Relaxed structures: SrAl2Ge2O8

In SrAl2Ge2O8, a fraction x of the Al atoms was replaced by In. Every composition used one cell of 13 atoms with 2 of these sites, and the atoms and the lattice relaxed.

SrAl2Ge2O8 (P-3), relaxed in PBEsol (GPAW):
{"group": "P-3", "cell": {"a": 5.331, "c": 7.811}, "sites": [["Al", "2d", "1/3", "2/3", 0.2808], ["Ge", "2d", "1/3", "2/3", 0.7209], ["O", "2d", "1/3", "2/3", 0.5003], ["O", "6g", 0.0002, 0.3875, 0.1939], ["Sr", "1a", 0, 0, 0]]}

SrAlInGe2O8 (P3), unstable to distortion according to a learned potential, relaxed in PBEsol (GPAW):
{"group": "P3", "cell": {"a": 5.469, "c": 7.905}, "sites": [["Al", "1c", "2/3", "1/3", 0.7182], ["Ge", "1b", "1/3", "2/3", 0.7327], ["Ge", "1c", "2/3", "1/3", 0.2776], ["In", "1b", "1/3", "2/3", 0.2701], ["O", "1b", "1/3", "2/3", 0.5172], ["O", "1c", "2/3", "1/3", 0.4981], ["O", "3d", 0.3646, 0.0359, 0.189], ["O", "3d", 0.407, 0.4037, 0.8118], ["Sr", "1a", 0, 0, 0.9838]]}

SrIn2Ge2O8 (P-3), unstable to distortion according to a learned potential, relaxed in PBEsol (GPAW):
{"group": "P-3", "cell": {"a": 5.568, "c": 8.193}, "sites": [["Ge", "2d", "1/3", "2/3", 0.7433], ["In", "2d", "1/3", "2/3", 0.2908], ["O", "2d", "1/3", "2/3", 0.5318], ["O", "6g", 0.0215, 0.6432, 0.8182], ["Sr", "1a", 0, 0, 0]]}
